Relaxed crystal structures

HfTi2N2 (Immm), relaxed in r2SCAN+rVV10:
{"group": "Immm", "cell": {"a": 3.11, "b": 4.1, "c": 9.58}, "sites": [["Hf", "2a", 0, 0, 0], ["Ti", "4i", 0, 0, 0.312], ["N", "4j", 0.5, 0, 0.1653]]}

Ti8Al4CN3 (P-3m1), relaxed in r2SCAN+rVV10:
{"group": "P-3m1", "cell": {"a": 2.992, "c": 27.213}, "sites": [["Ti", "2d", "1/3", "2/3", 0.0429], ["Ti", "2d", "1/3", "2/3", 0.2089], ["Ti", "2d", "1/3", "2/3", 0.5425], ["Ti", "2d", "1/3", "2/3", 0.7061], ["Al", "2d", "1/3", "2/3", 0.3758], ["Al", "2d", "1/3", "2/3", 0.8734], ["C", "1a", 0, 0, 0], ["N", "1b", 0, 0, 0.5], ["N", "2c", 0, 0, 0.2512]]}

Ti5CN4 (R-3m), relaxed in r2SCAN+rVV10:
{"group": "R-3m", "cell": {"a": 3.002, "c": 36.732}, "sites": [["Ti", "3a", 0, 0, 0], ["Ti", "6c", 0, 0, 0.1999], ["Ti", "6c", 0, 0, 0.3994], ["C", "3b", 0, 0, 0.5], ["N", "6c", 0, 0, 0.0988], ["N", "6c", 0, 0, 0.3001]]}
